Relaxed structures from a DFT study of Au at the coincidence interface of Cu(111) with bcc Ta(110)

They can include metastable forms and reference structures, such as a clean host or a free molecule. Learned potentials proposed many of the starting structures, and made any amorphous part.

A periodic cell (AuCu97Ta40), relaxed in r2SCAN with the first 24 atoms held:
138
Lattice="7.5846 4.379 0 -2.5282 8.7579 0 0.9129 1.7468 23.9855" pbc="T T T"
Ta 0.338 3.872 20.048
Ta 3.619 4.77 20.002
Ta 6.896 5.652 20.015
Ta 4.634 7.392 20.05
Ta -0.975 8.268 20.037
Ta 0.043 10.903 19.997
Ta 3.338 11.817 20.033
Ta 1.357 6.507 20.109
Ta 2.33 9.189 20.098
Ta 5.619 10.016 20.083
Cu 1.108 2.26 22.237
Cu 2.27 4.449 22.222
Cu 5.094 4.63 22.236
Cu 1.385 11.192 22.22
Cu 3.554 6.615 22.31
Cu 6.22 6.824 22.319
Cu 0.084 9.008 22.298
Cu 5.026 13.202 22.303
Cu 4.904 8.844 22.408
Cu 3.815 10.988 22.425
Cu 6.289 11.154 22.401
Cu 7.389 9.021 22.455
Cu 1.112 6.769 22.619
Cu 2.482 8.844 22.604
Cu 2.808 2.087 0.334
Cu 0.25 2.042 0.411
Cu 4.064 4.245 0.399
Cu 6.589 4.236 0.391
Cu -0.971 8.67 0.373
Cu 2.806 10.812 0.413
Cu 1.522 4.207 0.497
Cu 5.312 6.418 0.503
Cu 1.532 8.648 0.501
Cu 4.076 8.599 0.51
Cu 5.351 10.839 0.452
Cu -1.029 4.24 0.588
Cu 2.805 6.38 0.551
Cu 0.247 6.46 0.596
Cu 1.554 1.34 2.463
Cu 0.267 3.499 2.55
Cu 2.816 3.513 2.492
Cu 5.342 3.518 2.478
Cu 6.606 5.698 2.505
Cu 1.535 10.098 2.5
Cu 4.054 10.083 2.518
Cu 5.339 12.287 2.486
Cu -1.026 5.704 2.594
Cu 1.516 5.685 2.579
Cu 4.065 5.684 2.552
Cu 0.253 7.912 2.562
Cu 2.776 7.881 2.557
Cu 5.3 7.874 2.586
Cu 0.289 0.596 4.553
Cu 1.545 2.784 4.559
Cu 4.074 2.783 4.551
Cu 0.241 4.964 4.622
Cu 2.79 4.963 4.59
Cu 5.339 4.97 4.564
Cu 1.505 7.147 4.625
Cu 4.032 7.148 4.62
Cu -1.015 7.159 4.626
Cu 6.582 7.158 4.593
Cu 2.782 9.335 4.592
Cu 5.291 9.339 4.633
Cu 0.268 9.355 4.585
Cu 4.067 11.534 4.56
Cu 0.274 2.058 6.603
Cu 2.798 2.052 6.619
Cu 1.512 4.247 6.631
Cu 4.065 4.241 6.601
Cu 6.605 4.229 6.597
Cu 5.313 6.435 6.632
Cu 2.798 10.778 6.617
Cu 0.24 6.418 6.709
Cu 2.763 6.413 6.68
Cu -0.999 8.611 6.671
Cu 1.515 8.592 6.675
Cu 4.028 8.594 6.709
Cu 6.559 8.619 6.68
Cu 5.3 10.789 6.7
Cu 2.772 3.553 8.629
Cu 6.6 5.69 8.606
Cu 2.801 12.221 8.597
Cu 1.494 1.339 8.678
Cu 0.263 3.516 8.685
Cu 4.061 5.717 8.672
Cu 1.496 10.05 8.667
Cu 5.29 12.244 8.742
Cu -1.004 5.7 8.797
Cu 1.511 5.682 8.79
Cu 2.777 7.822 8.798
Cu 0.249 7.876 8.786
Cu 5.335 7.892 8.768
Cu 4.037 10.037 8.791
Cu 3.984 2.848 10.588
Cu 5.36 4.898 10.557
Cu 6.7 7.032 10.727
Cu 1.586 2.852 10.765
Cu 2.943 5.069 10.842
Cu 0.066 9.437 10.772
Cu 5.238 13.672 10.805
Cu 0.265 4.837 10.879
Cu -1.077 7.223 10.875
Cu 4.295 7.164 10.942
Cu 5.41 9.404 10.933
Cu 3.926 11.493 10.896
Cu 1.361 6.974 10.985
Au 2.606 9.225 11.005
Ta 0.955 1.714 13.11
Ta 1.941 4.334 13.13
Ta 5.252 5.247 13.072
Ta 6.27 7.872 13.143
Ta 1.761 11.335 13.111
Ta -0.311 6.093 13.18
Ta 2.956 6.956 13.19
Ta 0.707 8.687 13.181
Ta 4.057 9.604 13.246
Ta 5.028 12.235 13.167
Ta 0.333 3.903 15.44
Ta 3.615 4.769 15.396
Ta 6.896 5.664 15.404
Ta 0.078 10.901 15.398
Ta 3.361 11.792 15.433
Ta 1.341 6.524 15.476
Ta 4.62 7.399 15.454
Ta -0.938 8.281 15.454
Ta 2.355 9.157 15.476
Ta 5.646 10.034 15.496
Ta 0.96 1.712 17.721
Ta 1.971 4.342 17.733
Ta 5.245 5.215 17.717
Ta 1.705 11.344 17.726
Ta -0.303 6.079 17.802
Ta 2.973 6.971 17.783
Ta 6.262 7.833 17.761
Ta 0.704 8.712 17.779
Ta 3.985 9.6 17.801
Ta 5 12.225 17.754

A periodic cell (AuCu97Ta40), relaxed in r2SCAN with the first 24 atoms held:
138
Lattice="7.5846 4.379 0 -2.5282 8.7579 0 0.9129 1.7468 23.9855" pbc="T T T"
Ta 0.338 3.872 20.048
Ta 3.619 4.77 20.002
Ta 6.896 5.652 20.015
Ta 4.634 7.392 20.05
Ta -0.975 8.268 20.037
Ta 0.043 10.903 19.997
Ta 3.338 11.817 20.033
Ta 1.357 6.507 20.109
Ta 2.33 9.189 20.098
Ta 5.619 10.016 20.083
Cu 1.108 2.26 22.237
Cu 2.27 4.449 22.222
Cu 5.094 4.63 22.236
Cu 1.385 11.192 22.22
Cu 3.554 6.615 22.31
Cu 6.22 6.824 22.319
Cu 0.084 9.008 22.298
Cu 5.026 13.202 22.303
Cu 4.904 8.844 22.408
Cu 3.815 10.988 22.425
Cu 6.289 11.154 22.401
Cu 7.389 9.021 22.455
Cu 1.112 6.769 22.619
Cu 2.482 8.844 22.604
Cu 2.826 2.099 0.332
Cu 0.268 2.054 0.41
Cu 6.607 4.247 0.391
Cu 4.082 4.257 0.399
Cu -0.952 8.682 0.371
Cu 2.825 10.823 0.413
Cu 1.541 4.22 0.498
Cu 5.329 6.429 0.504
Cu 4.095 8.611 0.51
Cu 1.551 8.659 0.503
Cu 5.37 10.851 0.45
Cu -1.012 4.251 0.591
Cu 2.824 6.393 0.551
Cu 0.264 6.47 0.598
Cu 1.589 1.363 2.46
Cu 0.301 3.521 2.549
Cu 2.85 3.534 2.492
Cu 5.376 3.538 2.478
Cu 6.64 5.719 2.502
Cu 1.568 10.119 2.501
Cu 4.088 10.104 2.518
Cu 5.374 12.307 2.485
Cu -0.993 5.724 2.597
Cu 1.551 5.707 2.579
Cu 4.098 5.707 2.551
Cu 0.286 7.933 2.563
Cu 2.81 7.903 2.559
Cu 5.333 7.896 2.588
Cu 0.338 0.628 4.548
Cu 1.596 2.816 4.558
Cu 4.123 2.814 4.555
Cu 0.294 4.995 4.62
Cu 2.841 4.997 4.589
Cu 5.388 5.001 4.56
Cu -0.967 7.189 4.629
Cu 1.554 7.179 4.626
Cu 4.081 7.179 4.623
Cu 6.632 7.188 4.591
Cu 0.315 9.386 4.586
Cu 2.831 9.367 4.592
Cu 5.339 9.37 4.637
Cu 4.117 11.565 4.562
Cu 0.341 2.101 6.601
Cu 2.861 2.091 6.622
Cu 1.584 4.291 6.63
Cu 4.128 4.285 6.602
Cu 6.669 4.272 6.594
Cu 5.378 6.472 6.63
Cu 2.862 10.817 6.621
Cu 0.304 6.459 6.708
Cu 2.829 6.459 6.685
Cu 1.576 8.635 6.674
Cu 4.089 8.637 6.712
Cu -0.943 8.65 6.671
Cu 6.632 8.661 6.671
Cu 5.361 10.825 6.709
Cu 2.85 3.595 8.633
Cu 6.683 5.742 8.607
Cu 2.881 12.274 8.588
Cu 1.572 1.382 8.683
Cu 0.357 3.573 8.681
Cu 4.133 5.76 8.68
Cu 5.436 7.953 8.726
Cu 1.585 10.096 8.676
Cu 5.359 12.279 8.747
Cu 1.596 5.743 8.787
Cu -0.924 5.755 8.804
Cu 0.319 7.934 8.773
Cu 2.832 7.912 8.81
Cu 4.103 10.07 8.824
Cu 5.474 4.93 10.568
Cu 1.568 11.636 10.57
Cu 6.85 7.094 10.729
Cu 1.689 2.884 10.782
Cu 0.22 9.504 10.758
Cu 5.344 13.707 10.791
Cu 0.387 4.922 10.867
Cu 2.993 5.056 10.867
Cu 1.484 7.121 10.948
Cu -0.951 7.321 10.889
Cu 3.967 11.491 10.885
Au 4.306 7.316 10.993
Cu 2.617 9.366 10.955
Cu 5.53 9.572 10.98
Ta 0.949 1.706 13.11
Ta 5.226 5.213 13.097
Ta 1.733 11.301 13.082
Ta 5.019 12.212 13.149
Ta 1.931 4.313 13.153
Ta -0.312 6.081 13.178
Ta 2.897 6.929 13.246
Ta 6.262 7.864 13.159
Ta 0.7 8.681 13.16
Ta 3.997 9.574 13.193
Ta 0.315 3.89 15.446
Ta 3.606 4.752 15.415
Ta 6.885 5.647 15.4
Ta -0.956 8.267 15.447
Ta 0.067 10.885 15.4
Ta 3.351 11.776 15.415
Ta 1.314 6.513 15.5
Ta 4.609 7.387 15.462
Ta 2.343 9.146 15.469
Ta 5.618 10.021 15.473
Ta 0.95 1.702 17.721
Ta 1.965 4.333 17.737
Ta 5.242 5.207 17.721
Ta 1.702 11.336 17.721
Ta 4.993 12.216 17.749
Ta -0.316 6.075 17.802
Ta 2.966 6.968 17.791
Ta 6.255 7.829 17.764
Ta 0.695 8.709 17.775
Ta 3.978 9.596 17.794

A periodic cell (AuCu97Ta40), relaxed in r2SCAN with the first 24 atoms held:
138
Lattice="7.5846 4.379 0 -2.5282 8.7579 0 0.9129 1.7468 23.9855" pbc="T T T"
Ta 0.338 3.872 20.048
Ta 3.619 4.77 20.002
Ta 6.896 5.652 20.015
Ta 4.634 7.392 20.05
Ta -0.975 8.268 20.037
Ta 0.043 10.903 19.997
Ta 3.338 11.817 20.033
Ta 1.357 6.507 20.109
Ta 2.33 9.189 20.098
Ta 5.619 10.016 20.083
Cu 1.108 2.26 22.237
Cu 2.27 4.449 22.222
Cu 5.094 4.63 22.236
Cu 1.385 11.192 22.22
Cu 3.554 6.615 22.31
Cu 6.22 6.824 22.319
Cu 0.084 9.008 22.298
Cu 5.026 13.202 22.303
Cu 4.904 8.844 22.408
Cu 3.815 10.988 22.425
Cu 6.289 11.154 22.401
Cu 7.389 9.021 22.455
Cu 1.112 6.769 22.619
Cu 2.482 8.844 22.604
Cu 2.817 2.073 0.334
Cu 0.258 2.026 0.409
Cu 4.073 4.231 0.401
Cu 6.597 4.222 0.39
Cu -0.962 8.655 0.373
Cu 2.816 10.799 0.413
Cu 1.53 4.191 0.495
Cu 2.814 6.363 0.547
Cu 5.32 6.403 0.504
Cu 1.543 8.634 0.503
Cu 4.086 8.584 0.509
Cu 5.362 10.824 0.451
Cu -1.02 4.225 0.589
Cu 0.256 6.445 0.598
Cu 1.571 1.315 2.459
Cu 0.282 3.47 2.55
Cu 2.831 3.486 2.492
Cu 5.359 3.492 2.478
Cu 6.621 5.672 2.503
Cu 1.553 10.073 2.5
Cu 4.072 10.056 2.516
Cu 5.357 12.26 2.483
Cu -1.008 5.675 2.596
Cu 1.532 5.656 2.577
Cu 4.078 5.658 2.552
Cu 5.316 7.847 2.589
Cu 0.271 7.886 2.56
Cu 2.795 7.853 2.557
Cu 0.312 0.56 4.545
Cu 1.569 2.744 4.559
Cu 4.098 2.749 4.552
Cu 0.266 4.919 4.623
Cu 2.811 4.925 4.593
Cu 5.36 4.934 4.563
Cu -0.989 7.12 4.619
Cu 1.532 7.105 4.621
Cu 4.055 7.109 4.628
Cu 6.603 7.117 4.597
Cu 0.294 9.317 4.577
Cu 2.81 9.298 4.587
Cu 5.316 9.299 4.639
Cu 4.094 11.498 4.556
Cu 0.304 2.008 6.605
Cu 2.833 2 6.613
Cu 1.544 4.186 6.639
Cu 4.093 4.199 6.605
Cu 6.634 4.187 6.588
Cu 5.341 6.384 6.646
Cu 2.833 10.731 6.609
Cu 0.272 6.359 6.695
Cu 2.798 6.363 6.694
Cu 1.551 8.537 6.656
Cu 4.06 8.546 6.718
Cu -0.971 8.565 6.652
Cu 6.593 8.561 6.689
Cu 5.334 10.74 6.696
Cu 2.825 3.479 8.634
Cu 6.64 5.635 8.618
Cu 1.557 9.963 8.647
Cu 2.842 12.172 8.58
Cu 0.299 3.442 8.713
Cu 4.107 5.656 8.712
Cu 0.265 7.814 8.729
Cu -0.983 10.04 8.67
Cu 5.317 12.193 8.719
Cu -0.973 5.629 8.791
Cu 1.556 5.588 8.767
Cu 2.823 7.792 8.818
Cu 5.369 7.83 8.783
Cu 4.063 9.98 8.799
Cu 1.561 11.453 10.537
Cu 5.458 4.794 10.591
Cu 0.196 9.371 10.732
Cu 1.675 2.787 10.779
Cu 6.715 6.939 10.772
Cu -1.113 7.15 10.84
Cu 5.346 13.633 10.784
Cu 0.23 4.708 10.917
Cu 3.078 4.91 10.899
Cu 4.284 7.136 10.95
Cu 5.374 9.331 10.912
Cu 3.967 11.387 10.889
Au 1.45 6.959 11.002
Cu 2.69 9.248 10.95
Ta 0.939 1.748 13.105
Ta 5.256 5.286 13.091
Ta 6.24 7.913 13.148
Ta 1.715 11.386 13.067
Ta 1.901 4.379 13.157
Ta -0.342 6.13 13.191
Ta 3.007 6.996 13.244
Ta 0.739 8.751 13.182
Ta 3.993 9.642 13.198
Ta 5.001 12.267 13.151
Ta 0.314 3.932 15.442
Ta 3.603 4.796 15.411
Ta 6.895 5.688 15.41
Ta -0.947 8.307 15.443
Ta 0.066 10.928 15.387
Ta 3.346 11.821 15.421
Ta 1.329 6.556 15.482
Ta 4.622 7.431 15.479
Ta 2.349 9.191 15.479
Ta 5.618 10.063 15.477
Ta 0.957 1.723 17.72
Ta 1.964 4.354 17.737
Ta 5.245 5.224 17.723
Ta 1.699 11.357 17.72
Ta -0.311 6.094 17.802
Ta 2.969 6.984 17.792
Ta 6.259 7.848 17.764
Ta 0.699 8.726 17.775
Ta 3.977 9.617 17.795
Ta 4.998 12.238 17.751

A periodic cell (AuCu97Ta40), relaxed in r2SCAN with the first 24 atoms held:
138
Lattice="7.5846 4.379 0 -2.5282 8.7579 0 0.9129 1.7468 23.9855" pbc="T T T"
Ta 0.338 3.872 20.048
Ta 3.619 4.77 20.002
Ta 6.896 5.652 20.015
Ta 4.634 7.392 20.05
Ta -0.975 8.268 20.037
Ta 0.043 10.903 19.997
Ta 3.338 11.817 20.033
Ta 1.357 6.507 20.109
Ta 2.33 9.189 20.098
Ta 5.619 10.016 20.083
Cu 1.108 2.26 22.237
Cu 2.27 4.449 22.222
Cu 5.094 4.63 22.236
Cu 1.385 11.192 22.22
Cu 3.554 6.615 22.31
Cu 6.22 6.824 22.319
Cu 0.084 9.008 22.298
Cu 5.026 13.202 22.303
Cu 4.904 8.844 22.408
Cu 3.815 10.988 22.425
Cu 6.289 11.154 22.401
Cu 7.389 9.021 22.455
Cu 1.112 6.769 22.619
Cu 2.482 8.844 22.604
Cu 2.817 2.115 0.332
Cu 0.26 2.069 0.412
Cu 4.072 4.273 0.399
Cu 6.598 4.262 0.391
Cu -0.961 8.698 0.37
Cu 2.815 10.839 0.413
Cu 5.361 10.867 0.449
Cu 1.533 4.237 0.501
Cu 5.32 6.444 0.504
Cu 4.086 8.628 0.51
Cu 1.542 8.675 0.499
Cu -1.02 4.266 0.589
Cu 2.816 6.411 0.555
Cu 0.255 6.487 0.594
Cu 1.572 1.391 2.464
Cu 2.834 3.564 2.495
Cu 5.357 3.567 2.479
Cu 6.623 5.747 2.505
Cu 1.55 10.148 2.501
Cu 4.07 10.134 2.518
Cu 5.355 12.337 2.484
Cu 0.286 3.55 2.55
Cu 1.534 5.739 2.579
Cu 4.083 5.735 2.554
Cu -1.01 5.754 2.591
Cu 2.794 7.935 2.558
Cu 5.318 7.925 2.585
Cu 0.269 7.964 2.559
Cu 0.313 0.668 4.553
Cu 1.574 2.857 4.562
Cu 4.096 2.856 4.559
Cu 0.268 5.038 4.615
Cu 2.815 5.041 4.589
Cu 5.363 5.041 4.566
Cu -0.993 7.233 4.62
Cu 1.531 7.227 4.62
Cu 4.059 7.224 4.616
Cu 6.61 7.228 4.589
Cu 0.291 9.428 4.592
Cu 2.806 9.412 4.596
Cu 5.316 9.412 4.631
Cu 4.089 11.607 4.561
Cu 2.829 2.142 6.636
Cu 0.314 2.15 6.602
Cu 1.55 4.344 6.627
Cu 4.09 4.337 6.606
Cu 6.637 4.319 6.601
Cu 5.347 6.527 6.626
Cu 2.825 10.878 6.629
Cu 0.277 6.521 6.687
Cu 2.799 6.524 6.669
Cu -0.974 8.701 6.677
Cu 1.549 8.697 6.687
Cu 4.059 8.692 6.709
Cu 6.596 8.709 6.667
Cu 5.329 10.884 6.694
Cu 5.357 3.592 8.607
Cu 2.801 3.656 8.642
Cu 6.647 5.802 8.596
Cu 1.536 1.431 8.699
Cu 0.31 3.628 8.673
Cu -0.936 5.828 8.745
Cu 4.079 5.84 8.661
Cu 5.366 7.995 8.744
Cu 1.55 10.172 8.709
Cu 1.569 5.817 8.752
Cu 0.297 8.007 8.781
Cu 2.817 7.979 8.836
Cu 4.048 10.16 8.786
Cu 5.328 12.338 8.765
Cu 5.384 5.079 10.534
Cu 4.016 2.986 10.615
Cu 6.739 7.163 10.711
Cu 1.602 2.922 10.777
Cu 0.436 4.994 10.829
Cu 0.211 9.596 10.796
Cu 5.263 13.776 10.803
Cu 2.958 5.169 10.852
Cu 1.521 7.194 10.924
Cu 4.233 7.289 10.933
Cu -0.917 7.453 10.922
Cu 3.855 11.631 10.912
Cu 2.628 9.392 10.966
Au 5.458 9.576 10.988
Ta 0.964 1.674 13.112
Ta 1.959 4.293 13.138
Ta 5.262 5.166 13.064
Ta 1.717 11.263 13.108
Ta -0.284 6.05 13.185
Ta 2.965 6.903 13.191
Ta 6.235 7.807 13.167
Ta 0.723 8.64 13.161
Ta 3.949 9.543 13.25
Ta 5.051 12.169 13.166
Ta 0.324 3.867 15.435
Ta 3.618 4.728 15.406
Ta 6.896 5.623 15.392
Ta -0.94 8.241 15.448
Ta 0.066 10.863 15.409
Ta 3.361 11.751 15.427
Ta 1.341 6.488 15.479
Ta 4.615 7.357 15.465
Ta 2.339 9.118 15.493
Ta 5.631 9.993 15.48
Ta 0.953 1.693 17.721
Ta 1.965 4.324 17.735
Ta 5.248 5.196 17.715
Ta 1.702 11.329 17.729
Ta -0.308 6.062 17.802
Ta 2.973 6.955 17.783
Ta 6.258 7.819 17.762
Ta 0.698 8.695 17.778
Ta 3.981 9.586 17.803
Ta 5.001 12.206 17.753

A periodic cell (AuCu97Ta40), relaxed in r2SCAN with the first 24 atoms held:
138
Lattice="7.5846 4.379 0 -2.5282 8.7579 0 0.9129 1.7468 23.9855" pbc="T T T"
Ta 0.338 3.872 20.048
Ta 3.619 4.77 20.002
Ta 6.896 5.652 20.015
Ta 4.634 7.392 20.05
Ta -0.975 8.268 20.037
Ta 0.043 10.903 19.997
Ta 3.338 11.817 20.033
Ta 1.357 6.507 20.109
Ta 2.33 9.189 20.098
Ta 5.619 10.016 20.083
Cu 1.108 2.26 22.237
Cu 2.27 4.449 22.222
Cu 5.094 4.63 22.236
Cu 1.385 11.192 22.22
Cu 3.554 6.615 22.31
Cu 6.22 6.824 22.319
Cu 0.084 9.008 22.298
Cu 5.026 13.202 22.303
Cu 4.904 8.844 22.408
Cu 3.815 10.988 22.425
Cu 6.289 11.154 22.401
Cu 7.389 9.021 22.455
Cu 1.112 6.769 22.619
Cu 2.482 8.844 22.604
Cu 2.836 2.079 0.333
Cu 0.278 2.033 0.408
Cu 4.092 4.237 0.399
Cu 6.617 4.227 0.389
Cu -0.942 8.662 0.37
Cu 2.835 10.803 0.413
Cu 1.549 4.197 0.493
Cu 2.832 6.37 0.548
Cu 5.339 6.409 0.505
Cu 1.562 8.638 0.505
Cu 4.105 8.59 0.509
Cu 5.381 10.83 0.45
Cu -1.001 4.229 0.593
Cu 0.275 6.449 0.602
Cu 1.609 1.325 2.457
Cu 0.319 3.481 2.549
Cu 2.868 3.497 2.488
Cu 5.396 3.503 2.475
Cu 6.657 5.683 2.501
Cu 1.59 10.082 2.5
Cu 4.109 10.065 2.518
Cu 5.394 12.271 2.481
Cu -0.974 5.684 2.602
Cu 1.567 5.665 2.58
Cu 4.113 5.668 2.552
Cu 0.307 7.894 2.563
Cu 2.83 7.863 2.56
Cu 5.35 7.857 2.593
Cu 0.368 0.578 4.542
Cu 4.153 2.764 4.545
Cu 1.624 2.762 4.554
Cu 0.317 4.933 4.629
Cu 2.863 4.94 4.594
Cu 5.414 4.95 4.558
Cu -0.938 7.134 4.624
Cu 1.583 7.116 4.624
Cu 4.106 7.122 4.633
Cu 6.658 7.133 4.596
Cu 0.348 9.331 4.578
Cu 2.863 9.311 4.589
Cu 5.367 9.312 4.648
Cu 4.148 11.514 4.553
Cu 0.381 2.036 6.6
Cu 2.905 2.022 6.605
Cu 1.614 4.212 6.645
Cu 4.164 4.216 6.597
Cu 6.708 4.212 6.583
Cu 5.418 6.407 6.639
Cu 2.902 10.752 6.603
Cu 0.337 6.378 6.702
Cu 2.865 6.381 6.702
Cu 1.62 8.549 6.655
Cu -0.901 8.583 6.654
Cu 4.125 8.558 6.732
Cu 6.66 8.582 6.699
Cu 5.397 10.758 6.702
Cu 2.907 3.497 8.63
Cu 6.741 5.674 8.615
Cu 1.647 9.979 8.626
Cu 2.935 12.203 8.572
Cu 0.389 3.48 8.722
Cu 4.224 5.685 8.679
Cu 0.358 7.832 8.743
Cu -0.894 10.067 8.658
Cu 5.402 12.214 8.724
Cu 1.623 5.65 8.789
Cu -0.896 5.662 8.799
Cu 5.453 7.858 8.8
Cu 4.138 9.986 8.8
Cu 2.895 7.795 8.858
Cu 1.685 11.443 10.52
Cu 5.628 4.82 10.606
Cu 0.31 9.381 10.694
Cu 1.744 2.768 10.802
Cu 6.821 6.999 10.784
Cu -0.968 7.201 10.85
Cu 5.471 13.665 10.77
Cu 0.355 4.822 10.904
Cu 2.726 9.21 10.948
Cu 5.501 9.4 10.941
Cu 4.069 11.38 10.856
Au 3.115 5.024 10.957
Cu 1.453 7.071 10.956
Cu 4.382 7.277 11.002
Ta 0.918 1.738 13.12
Ta 5.221 5.289 13.114
Ta 0.708 8.723 13.139
Ta 1.692 11.367 13.07
Ta 4.986 12.268 13.134
Ta 1.852 4.347 13.221
Ta -0.345 6.128 13.181
Ta 2.934 7.003 13.205
Ta 6.234 7.905 13.165
Ta 3.987 9.628 13.181
Ta 3.588 4.793 15.423
Ta 6.873 5.679 15.414
Ta -0.963 8.297 15.436
Ta 0.057 10.919 15.396
Ta 3.33 11.812 15.408
Ta 0.285 3.922 15.473
Ta 1.312 6.551 15.482
Ta 4.592 7.427 15.466
Ta 2.331 9.183 15.46
Ta 5.6 10.059 15.474
Ta 0.95 1.715 17.722
Ta 1.957 4.35 17.745
Ta 5.236 5.222 17.725
Ta 1.697 11.351 17.72
Ta 4.987 12.231 17.747
Ta -0.322 6.094 17.8
Ta 2.958 6.985 17.79
Ta 6.246 7.846 17.769
Ta 0.692 8.723 17.767
Ta 3.969 9.612 17.79

A periodic cell (AuCu97Ta40), relaxed in r2SCAN with the first 24 atoms held:
138
Lattice="7.5846 4.379 0 -2.5282 8.7579 0 0.9129 1.7468 23.9855" pbc="T T T"
Ta 0.338 3.872 20.048
Ta 3.619 4.77 20.002
Ta 6.896 5.652 20.015
Ta 4.634 7.392 20.05
Ta -0.975 8.268 20.037
Ta 0.043 10.903 19.997
Ta 3.338 11.817 20.033
Ta 1.357 6.507 20.109
Ta 2.33 9.189 20.098
Ta 5.619 10.016 20.083
Cu 1.108 2.26 22.237
Cu 2.27 4.449 22.222
Cu 5.094 4.63 22.236
Cu 1.385 11.192 22.22
Cu 3.554 6.615 22.31
Cu 6.22 6.824 22.319
Cu 0.084 9.008 22.298
Cu 5.026 13.202 22.303
Cu 4.904 8.844 22.408
Cu 3.815 10.988 22.425
Cu 6.289 11.154 22.401
Cu 7.389 9.021 22.455
Cu 1.112 6.769 22.619
Cu 2.482 8.844 22.604
Cu 2.795 2.108 0.334
Cu 0.238 2.063 0.413
Cu 4.05 4.266 0.399
Cu 6.575 4.256 0.391
Cu -0.986 8.691 0.372
Cu 2.792 10.832 0.412
Cu 1.511 4.23 0.502
Cu 5.298 6.439 0.502
Cu 4.063 8.622 0.512
Cu 1.519 8.669 0.498
Cu 5.336 10.86 0.452
Cu -1.042 4.261 0.586
Cu 2.794 6.404 0.555
Cu 0.231 6.483 0.591
Cu 1.529 1.379 2.467
Cu 2.793 3.551 2.497
Cu 5.316 3.554 2.48
Cu 6.581 5.737 2.505
Cu 1.507 10.136 2.503
Cu 4.026 10.122 2.52
Cu 5.31 12.325 2.487
Cu 0.246 3.539 2.551
Cu -1.052 5.744 2.587
Cu 1.492 5.729 2.577
Cu 4.042 5.724 2.55
Cu 2.751 7.925 2.558
Cu 5.277 7.914 2.582
Cu 0.224 7.954 2.558
Cu 0.25 0.65 4.554
Cu 1.514 2.839 4.566
Cu 4.037 2.837 4.563
Cu 0.207 5.025 4.612
Cu 2.755 5.024 4.584
Cu 5.303 5.023 4.561
Cu -1.057 7.216 4.62
Cu 1.464 7.214 4.62
Cu 3.998 7.207 4.611
Cu 6.551 7.213 4.588
Cu 0.229 9.412 4.596
Cu 2.742 9.394 4.602
Cu 5.253 9.396 4.627
Cu 4.026 11.587 4.567
Cu 0.237 2.126 6.603
Cu 2.758 2.121 6.646
Cu 1.47 4.325 6.62
Cu 4.013 4.317 6.601
Cu 6.554 4.294 6.602
Cu 5.272 6.505 6.615
Cu 2.746 10.851 6.643
Cu 0.187 6.501 6.695
Cu 2.709 6.504 6.656
Cu -1.053 8.682 6.676
Cu 1.466 8.678 6.701
Cu 3.978 8.665 6.705
Cu 6.515 8.693 6.662
Cu 5.25 10.858 6.697
Cu 2.703 3.641 8.638
Cu 5.242 3.566 8.611
Cu 3.978 5.831 8.628
Cu 6.55 5.769 8.594
Cu 1.449 1.411 8.701
Cu 0.211 3.605 8.655
Cu 1.455 5.794 8.745
Cu 5.276 7.978 8.734
Cu 1.462 10.145 8.748
Cu 5.241 12.325 8.746
Cu -1.052 5.791 8.786
Cu 2.715 7.948 8.841
Cu 0.196 7.979 8.792
Cu 3.981 10.095 8.789
Cu 5.229 5.103 10.524
Cu 3.813 2.973 10.667
Cu 6.602 7.16 10.669
Cu 1.448 2.902 10.762
Cu 0.275 4.964 10.828
Cu 7.7 5.035 10.826
Cu 2.831 5.198 10.8
Cu 0.079 9.538 10.817
Cu 1.384 7.15 10.944
Cu -1.054 7.33 10.9
Cu 4.169 7.349 10.915
Cu 5.434 9.462 10.937
Cu 2.512 9.282 11.01
Au 3.794 11.534 10.979
Ta 0.987 1.682 13.127
Ta 1.981 4.289 13.114
Ta 5.3 5.183 13.069
Ta 6.27 7.837 13.122
Ta 1.76 11.259 13.145
Ta -0.273 6.053 13.173
Ta 2.971 6.911 13.17
Ta 0.732 8.65 13.181
Ta 4.019 9.529 13.206
Ta 5.105 12.198 13.231
Ta 0.343 3.877 15.428
Ta 3.637 4.735 15.392
Ta 6.91 5.632 15.403
Ta 4.635 7.364 15.442
Ta 0.089 10.873 15.417
Ta 3.382 11.754 15.443
Ta 1.363 6.49 15.474
Ta -0.907 8.251 15.481
Ta 2.372 9.118 15.48
Ta 5.652 9.995 15.476
Ta 0.962 1.7 17.724
Ta 1.978 4.33 17.73
Ta 5.252 5.202 17.716
Ta 1.713 11.33 17.733
Ta -0.297 6.061 17.8
Ta 2.983 6.958 17.777
Ta 6.267 7.822 17.753
Ta 0.714 8.696 17.785
Ta 3.995 9.584 17.799
Ta 5.01 12.208 17.762
